Computed properties of MoW3Cr2Pd2N2 (Fmmm)

MoW3Cr2Pd2N2 was modelled from Mo2CrPtN (P4/mmm; itself a constructed crystal) by replacing Pt by Pd, then replacing 75% of the Mo by W in an ordered pattern.

How was it computed?
The geometry is from r2SCAN (VASP, 520 eV cutoff) under symmetry constraints. Values from PBEsol (VASP) and the machine-learned potential MACE-MPA-0 follow a separate relaxation.

Computing times, on virtual CPUs of a shared Intel Xeon server
Method | k-points | One run
r2SCAN (VASP) | 8×8×8 | not given
PBEsol (VASP) | 8×8×8 | not given
OFR2 (VASP) | 8×8×8 | not given
MACE-MPA-0 | n/a | under 1 s on 1 CPU
PBEsol+DMFT (w2dynamics) | 8×8×8 | 12 min on 16 CPUs
One run is the wall time to compute the 10-atom cell from scratch, at fixed geometry with those k-points, plus any analysis of its bands, orbitals and charges, which differs between methods. DMFT's k-points and times are for primitive cells, which can have fewer atoms, and one run covers its bands and all the iterations of its loop.

The properties listed below are for a state with no moment on Cr. The density of states is a broadened average over interpolated bands, and can be 20% or more from the value at the Fermi level itself.

What does the calculation predict?
Method | Formation energy (eV/atom) | Volume per atom (Å³) | Bulk modulus (GPa) | Density of states within 0.4 eV of E_F (states/eV per atom)
r2SCAN | 0.002 | 12.87 | n/a | 0.86
PBEsol | −0.168 | 12.64 | n/a | 0.92
MACE-MPA-0 | −0.132 | 13.12 | 280 | n/a

It has no band gap in r2SCAN, and the states at the Fermi level are mainly Cr d and W d. Dynamical mean-field theory (PBEsol+DMFT in w2dynamics; U = 5.7 eV and J = 0.7 eV on Cr d; U = 3.7 eV and J = 0.53 eV on Mo d; U = 5.2 eV and J = 0.7 eV on Pd d; a static U of 6 eV on N p) describes the paramagnet at 600 K. Such results depend on U and J, and some true Mott insulators stay metals. The paramagnet is a Fermi liquid. It has a mass enhancement of 1.4 and unscreened d moments of up to 0.8 μB.

What is known of its stability?
At 0 K, MACE-MPA-0 finds no imaginary vibration in a supercell of 80 atoms. Its r2SCAN energy of mixing from Mo2CrPdN and W2CrPdN in the P4/mmm structure is +15 meV/atom.

Where are the atoms?
Orthorhombic, Fmmm (No. 69), with a = 7.751 Å, b = 8.142 Å, c = 8.159 Å
N 8i (0, 0, 0.250)
Cr 8d (1/4, 0, 1/4)
W 8c (0, 1/4, 1/4), 4b (0, 0, 1/2)
Mo 4a (0, 0, 0)
Pd 8e (1/4, 1/4, 0)